Relaxed crystal structures

GaAlN2 (R-3m), relaxed in r2SCAN:
{"group": "R-3m", "cell": {"a": 2.92, "c": 14.313}, "sites": [["Ga", "3a", 0, 0, 0], ["Al", "3b", 0, 0, 0.5], ["N", "6c", 0, 0, 0.2466]]}

Ga3Al3O6N2 (R-3m), relaxed in r2SCAN:
{"group": "R-3m", "cell": {"a": 5.718, "c": 14.231}, "sites": [["Ga", "3a", 0, 0, 0], ["Ga", "6c", 0, 0, 0.3658], ["Al", "9d", 0.5, 0, 0.5], ["N", "6c", 0, 0, 0.2359], ["O", "18h", 0.1565, -0.1565, 0.0869]]}
